Relaxed surfaces of BaLa3MgAlO8 (Amm2)

Miller indices refer to the conventional cell with roughly a = 5.4 Å, b = 5.5 Å, c = 12.8 Å. A slab's termination, or an adsorbate's site, needn't be the most stable one. Unless it was free, the lattice is the bulk crystal's, which may come from another functional.

A (111) slab (3 Al, 3 Ba, 9 La, 3 Mg and 24 O atoms), relaxed in r2SCAN with the first 14 atoms held:
42
Lattice="6.9706 0 0 2.1498 7.4062 0 0 0 26.2532" pbc="T T F"
Mg 6.468 2.075 11.602
O 7.124 3.963 11.592
Al 7.672 5.74 11.642
O 5.99 0.135 11.667
O 2.453 5.232 12.191
O 1.615 1.46 12.265
Ba 4.8 4.55 12.926
La 3.806 0.824 12.951
O 7.124 5.924 13.411
O 5.99 2.157 13.541
La 1.156 3.585 13.967
La 2.256 7.281 13.975
O 3.368 2.943 14.66
O 4.445 6.645 14.661
O 0.189 0.071 7.787
O 1.025 3.489 7.78
Mg 2.078 5.354 7.991
Al 0.887 1.707 8.154
O 2.401 1.28 8.969
O 3.727 4.885 8.989
Ba 4.805 0.542 9.147
La 5.956 4.254 9.444
O 6.908 2.013 9.651
O 8.055 5.586 9.728
La 3.369 6.981 10.34
La 2.333 3.289 10.353
O 4.496 2.646 10.946
O 5.617 6.327 10.928
O 4.889 0.57 15.26
Al 5.463 2.338 15.333
O 5.957 4.118 15.331
Mg 6.397 6.065 15.286
O 8.537 5.452 15.712
O 7.293 1.779 15.794
La 3.642 4.817 16.732
Ba 2.639 1.123 16.871
O 5.105 2.461 17.215
La 5.968 0.125 17.447
O 6.246 6.087 17.385
La 7.049 3.904 17.499
O 2.176 3.487 17.881
O 3.106 6.768 17.874

A (110) slab (6 Al, 6 Ba, 18 La, 6 Mg and 48 O atoms), relaxed in r2SCAN with the first 28 atoms held:
84
Lattice="7.7119 0 0 0 12.8214 0 0 0 25.5754" pbc="T T F"
O 1.882 0.411 11.824
O 5.738 0.408 11.824
La 1.882 2.816 11.824
La 5.738 2.789 11.824
O 3.85 4.523 11.756
La 5.738 6.346 11.824
Ba 1.882 6.433 11.824
O 5.738 8.728 11.824
O 1.882 8.986 11.824
O 0.023 10.934 11.785
Al 1.882 10.89 11.824
Mg 5.738 11.031 11.824
O 7.627 4.523 11.892
O 3.742 10.934 11.862
O 5.791 4.523 13.713
O 1.907 10.934 13.684
Ba 7.651 0.022 13.752
O 3.795 2.317 13.752
O 7.651 2.575 13.752
O 1.799 4.523 13.79
Al 7.651 4.479 13.752
Mg 3.795 4.62 13.752
O 3.795 6.819 13.752
O 7.651 6.821 13.752
La 3.795 9.2 13.752
La 7.651 9.226 13.752
O 5.684 10.934 13.82
La 3.795 12.756 13.752
O 0.074 4.365 7.711
O 3.719 4.493 7.82
O 3.986 10.898 7.827
Ba 5.755 6.426 7.864
O 7.517 10.929 7.869
Mg 1.894 11.226 7.912
La 5.774 2.901 8.049
Al 5.748 10.615 8.08
O 1.724 0.467 8.16
La 1.849 2.717 8.165
La 1.882 6.303 8.205
O 5.736 8.819 8.317
O 5.935 0.854 8.37
O 1.932 8.479 8.469
O 7.644 6.673 9.734
Ba 3.853 0.014 9.817
O 3.738 2.642 9.829
O 5.684 4.497 9.845
O 3.865 6.553 9.774
La 0.009 9.192 9.844
La 3.768 9.217 9.825
O 5.791 10.974 9.843
La 7.639 12.778 9.795
O 0.12 2.448 9.948
O 1.955 4.584 9.85
Al 3.821 4.563 9.87
Mg 7.671 4.577 9.893
O 1.859 10.939 9.914
O 1.702 8.859 15.627
La 1.813 2.781 15.732
O 7.675 4.528 15.661
O 3.743 4.563 15.733
O 5.796 9.052 15.746
O 3.85 10.908 15.731
Mg 1.863 10.988 15.682
Al 5.713 10.974 15.705
O 7.578 10.995 15.725
O 5.668 0.142 15.801
O 1.89 0.263 15.841
La 5.766 2.807 15.751
La 1.895 6.367 15.781
Ba 5.681 6.425 15.758
O 7.601 2.068 17.106
O 3.598 7.265 17.205
O 3.797 2.408 17.259
O 0.098 6.878 17.415
La 7.685 9.128 17.411
La 7.652 12.714 17.371
Al 3.785 4.205 17.496
La 3.76 9.312 17.526
Ba 3.779 0.015 17.712
O 2.017 4.518 17.706
O 5.548 4.487 17.749
Mg 7.64 4.815 17.663
O 5.814 10.903 17.756
O 1.748 10.776 17.864

A (001) slab (4 Al, 4 Ba, 12 La, 4 Mg and 32 O atoms), relaxed in r2SCAN with the first 20 atoms held:
56
Lattice="7.7119 0 0 0.0607 7.7116 0 0 0 28.6214" pbc="T T F"
O 1.943 1.928 13.835
O 5.799 1.928 13.837
O 1.973 5.784 13.837
O 5.829 5.784 13.835
Ba 0 0 14.223
Ba 3.886 3.856 14.223
La 3.856 0 14.311
La 0.03 3.856 14.311
Mg 5.799 1.928 16.036
Mg 1.973 5.784 16.036
O 1.967 0.068 16.133
O 3.803 1.889 16.133
O 0.083 1.967 16.133
O 1.919 3.788 16.133
O 5.853 3.924 16.133
O 7.689 5.745 16.133
O 3.97 5.822 16.133
O 5.805 7.644 16.133
Al 1.943 1.928 16.177
Al 5.829 5.784 16.177
La 1.973 5.784 8.142
O 2.033 3.906 9.372
O 3.851 5.71 9.372
O 0.096 5.858 9.372
O 1.914 7.662 9.372
Mg 3.903 0.046 9.758
Mg 7.695 3.809 9.758
Al 7.708 0.004 9.852
O 0.038 1.832 9.937
O 3.848 2.024 9.937
Al 3.891 3.852 9.852
O 5.718 3.88 9.937
O 5.94 7.688 9.937
La 1.943 1.928 11.414
La 5.799 1.928 11.382
La 5.829 5.784 11.414
O 3.679 4.065 11.646
La 1.973 5.784 11.587
O 0.268 7.503 11.646
O 0.168 3.992 11.84
O 3.779 7.575 11.84
La 3.897 0.041 17.915
La 7.663 0.049 17.885
La 3.935 3.806 17.885
La 7.701 3.815 17.915
O 5.799 1.928 18.15
O 1.943 1.928 18.159
O 1.973 5.784 18.198
O 5.829 5.784 18.159
O 0.286 4.11 20.226
O 3.648 4.096 20.173
O 0.299 7.471 20.173
O 3.661 7.458 20.226
La 1.973 5.784 20.423
Ba 1.943 1.928 20.653
Ba 5.829 5.784 20.653

A (100) slab (2 Al, 2 Ba, 6 La, 2 Mg and 16 O atoms), relaxed in r2SCAN with the first 12 atoms held:
28
Lattice="5.4745 0 0 2.7373 6.4107 0 0 0 26.6633" pbc="T T F"
La 2.737 0.065 11.953
Mg 5.475 1.791 11.953
La 2.737 3.621 11.953
O 5.475 4.094 11.953
O 2.737 6.002 11.953
O 1.444 1.888 13.332
O 4.03 1.888 13.332
Al 2.737 1.932 14.669
La 5.475 3.595 14.669
O 2.737 3.836 14.669
O 5.475 6 14.669
Ba 2.737 6.388 14.669
O 4.283 2.094 8.171
Ba 2.735 6.341 8.974
Al 2.908 1.875 9.339
O 2.482 3.767 9.324
La 5.476 3.646 9.365
O 5.513 6.252 9.374
O 1.315 1.807 10.372
O 3.987 1.955 10.741
O 1.399 1.873 15.9
O 3.991 1.874 16.109
O 5.398 4.002 17.197
La 2.801 0.033 17.279
La 2.701 3.668 17.33
Mg 5.652 1.806 17.424
O 7.958 6.133 17.484
O 1.985 1.872 18.461
